Relaxed crystal structures

CuGa5O8 (F-43m), relaxed in r2SCAN+rVV10:
{"group": "F-43m", "cell": {"a": 8.304}, "sites": [["Cu", "4a", 0, 0, 0], ["Ga", "4c", 0.25, 0.25, 0.25], ["Ga", "16e", 0.6283, 0.6283, 0.6283], ["O", "16e", 0.3833, 0.3833, 0.3833], ["O", "16e", 0.8621, 0.8621, 0.8621]]}

AgAl5O8 (F-43m), relaxed in r2SCAN+rVV10:
{"group": "F-43m", "cell": {"a": 8.174}, "sites": [["Ag", "4a", 0, 0, 0], ["Al", "4c", 0.25, 0.25, 0.25], ["Al", "16e", 0.6296, 0.6296, 0.6296], ["O", "16e", 0.3833, 0.3833, 0.3833], ["O", "16e", 0.8538, 0.8538, 0.8538]]}

AgGa5O8 (F-43m), relaxed in r2SCAN+rVV10:
{"group": "F-43m", "cell": {"a": 8.453}, "sites": [["Ag", "4a", 0, 0, 0], ["Ga", "4c", 0.25, 0.25, 0.25], ["Ga", "16e", 0.6288, 0.6288, 0.6288], ["O", "16e", 0.3833, 0.3833, 0.3833], ["O", "16e", 0.856, 0.856, 0.856]]}

CuAl5O8 (F-43m), relaxed in r2SCAN+rVV10:
{"group": "F-43m", "cell": {"a": 8.004}, "sites": [["Cu", "4a", 0, 0, 0], ["Al", "4c", 0.25, 0.25, 0.25], ["Al", "16e", 0.6289, 0.6289, 0.6289], ["O", "16e", 0.3834, 0.3834, 0.3834], ["O", "16e", 0.8595, 0.8595, 0.8595]]}

CuIn5O8 (F-43m), relaxed in r2SCAN+rVV10:
{"group": "F-43m", "cell": {"a": 9.042}, "sites": [["Cu", "4a", 0, 0, 0], ["In", "4c", 0.25, 0.25, 0.25], ["In", "16e", 0.6273, 0.6273, 0.6273], ["O", "16e", 0.3843, 0.3843, 0.3843], ["O", "16e", 0.8667, 0.8667, 0.8667]]}

AgIn5O8 (F-43m), relaxed in r2SCAN+rVV10:
{"group": "F-43m", "cell": {"a": 9.165}, "sites": [["Ag", "4a", 0, 0, 0], ["In", "4c", 0.25, 0.25, 0.25], ["In", "16e", 0.6273, 0.6273, 0.6273], ["O", "16e", 0.3841, 0.3841, 0.3841], ["O", "16e", 0.8597, 0.8597, 0.8597]]}

LiIn5O8 (F-43m), relaxed in r2SCAN+rVV10:
{"group": "F-43m", "cell": {"a": 9.005}, "sites": [["Li", "4a", 0, 0, 0], ["In", "4c", 0.25, 0.25, 0.25], ["In", "16e", 0.6282, 0.6282, 0.6282], ["O", "16e", 0.384, 0.384, 0.384], ["O", "16e", 0.8674, 0.8674, 0.8674]]}

LiAl5O8 (F-43m), relaxed in r2SCAN+rVV10:
{"group": "F-43m", "cell": {"a": 7.909}, "sites": [["Li", "4a", 0, 0, 0], ["Al", "4c", 0.25, 0.25, 0.25], ["Al", "16e", 0.6294, 0.6294, 0.6294], ["O", "16e", 0.383, 0.383, 0.383], ["O", "16e", 0.8637, 0.8637, 0.8637]]}

AgGa5O8 (F-43m), relaxed in r2SCAN:
{"group": "F-43m", "cell": {"a": 8.477}, "sites": [["Ag", "4a", 0, 0, 0], ["Ga", "4c", 0.25, 0.25, 0.25], ["Ga", "16e", 0.629, 0.629, 0.629], ["O", "16e", 0.3833, 0.3833, 0.3833], ["O", "16e", 0.8558, 0.8558, 0.8558]]}
